Relaxed structures: R-3c Ga2O3(01-12) on P2/c YTaO4(001)

1 cell of Ga2O3(01-12) on 1 of YTaO4(001), with [2-1-10] along [100]; the film is strained by +2.5% and +2.1% in the plane and −2.1% along its normal. The learned potential PET-MAD placed the film on the substrate, for up to three pairs of terminations. DFT then relaxed up to 6 Å on each side of the interface, with the rest of the substrate held and the rest of the film rigid, and the same atoms of each slab alone.

The interface (20 Ga, 58 O, 7 Ta and 7 Y atoms), relaxed in r2SCAN+rVV10:
92
Lattice="5.1082 0 0 0 5.4317 0 0 0 50.4" pbc="T T F"
O 0.202 2.719 7.574
O 3.307 0.319 7.745
Ta 4.409 1.507 8.621
Y 1.83 4.14 8.664
O 0.621 0.375 9.373
O 3.093 2.471 9.713
O 0.446 2.992 10.184
O 3.041 5.033 10.438
Y 1.645 1.291 11.264
Ta 4.214 3.819 11.275
O 0.248 5.043 12.082
O 2.868 3.033 12.489
O 0.135 2.419 12.7
O 2.726 0.444 13.116
Ta 3.907 1.658 13.909
Y 1.353 4.16 13.909
O 5.089 0.444 14.702
O 2.576 2.378 15.184
O 4.938 3.053 15.263
O 2.425 4.988 15.746
Y 1.053 1.271 16.538
Ta 3.607 3.774 16.538
O 4.788 4.988 17.331
O 2.275 3.053 17.813
O 4.637 2.378 17.892
O 2.124 0.444 18.375
Ta 3.306 1.658 19.167
Y 0.752 4.16 19.167
O 4.488 0.444 19.96
O 1.96 2.357 20.441
O 4.311 3.07 20.499
O 1.788 4.947 21.051
Y 0.467 1.244 21.812
Ta 2.987 3.719 21.806
O 4.154 4.976 22.578
O 4.018 2.336 23.054
O 1.618 2.964 23.076
O 1.553 0.433 23.757
Y 0.109 4.169 24.338
Ta 2.77 1.679 24.479
O 4.241 0.739 25.181
O 3.21 3.512 25.181
O 1.74 1.719 26.273
O 0.801 4.426 26.532
Ga 0.076 0.884 26.837
Ga 2.571 3.747 26.884
O 4.157 2.389 27.578
O 3.604 5.159 27.636
Ga 2.644 1.238 28.313
Ga 0.057 3.874 28.276
O 0.889 0.491 28.635
O 1.858 3.135 28.63
O 4.439 4.09 30.029
O 3.438 1.383 30.053
Ga 0.106 0.632 30.372
Ga 2.664 3.34 30.386
O 1.114 2.114 31.109
O 1.662 4.826 31.097
Ga 2.67 0.879 31.833
Ga 0.107 3.594 31.832
O 4.45 0.131 32.179
O 3.444 2.846 32.177
O 1.893 1.048 33.583
O 0.883 3.762 33.58
Ga 0.118 0.301 33.928
Ga 2.664 3.018 33.925
O 4.217 1.778 34.661
O 3.669 4.501 34.656
Ga 2.661 0.548 35.385
Ga 0.116 3.264 35.386
O 1.896 2.517 35.732
O 0.89 5.231 35.73
O 3.437 0.715 37.133
O 4.447 3.434 37.136
Ga 2.672 2.686 37.482
Ga 0.11 5.403 37.478
O 1.114 1.455 38.209
O 1.663 4.164 38.215
Ga 2.66 0.219 38.929
Ga 0.118 2.938 38.932
O 3.459 2.19 39.313
O 4.431 4.91 39.313
O 1.849 0.373 40.628
O 0.932 3.09 40.629
Ga 2.731 2.358 41.086
Ga 0.049 5.075 41.086
O 4.256 1.186 41.873
O 3.635 3.902 41.87
Ga 0.325 2.626 42.394
Ga 2.456 5.341 42.392
O 1.92 1.719 42.818
O 0.859 4.435 42.82

The strained slab of R-3c Ga2O3(01-12) alone (20 Ga and 30 O atoms), relaxed in r2SCAN+rVV10:
50
Lattice="5.1082 0 0 0 5.4317 0 0 0 30.24" pbc="T T F"
O 1.92 1.839 6.98
O 0.878 4.555 6.98
Ga 0.328 0.929 7.395
Ga 2.47 3.644 7.396
O 4.258 2.376 7.913
O 3.648 5.092 7.912
Ga 2.738 1.196 8.696
Ga 0.059 3.913 8.696
O 0.94 0.488 9.164
O 1.857 3.202 9.163
O 3.466 1.367 10.463
O 4.438 4.083 10.463
Ga 0.128 0.635 10.857
Ga 2.668 3.351 10.856
O 1.131 2.111 11.593
O 1.667 4.826 11.593
Ga 2.677 0.875 12.288
Ga 0.115 3.591 12.287
O 4.458 0.128 12.634
O 3.451 2.843 12.632
O 1.901 1.045 14.038
O 0.891 3.759 14.035
Ga 0.125 0.298 14.384
Ga 2.671 3.015 14.38
O 4.225 1.775 15.117
O 3.676 4.498 15.111
Ga 2.669 0.545 15.841
Ga 0.123 3.261 15.841
O 1.904 2.514 16.187
O 0.897 5.228 16.185
O 3.445 0.712 17.588
O 4.455 3.43 17.592
Ga 2.679 2.683 17.937
Ga 0.117 5.4 17.934
O 1.122 1.452 18.665
O 1.671 4.161 18.67
Ga 2.668 0.216 19.385
Ga 0.125 2.935 19.387
O 3.467 2.187 19.768
O 4.438 4.907 19.768
O 1.857 0.37 21.083
O 0.939 3.087 21.084
Ga 2.738 2.355 21.541
Ga 0.057 5.072 21.541
O 4.264 1.183 22.328
O 3.643 3.899 22.325
Ga 0.332 2.623 22.849
Ga 2.463 5.338 22.848
O 1.928 1.716 23.273
O 0.867 4.431 23.275
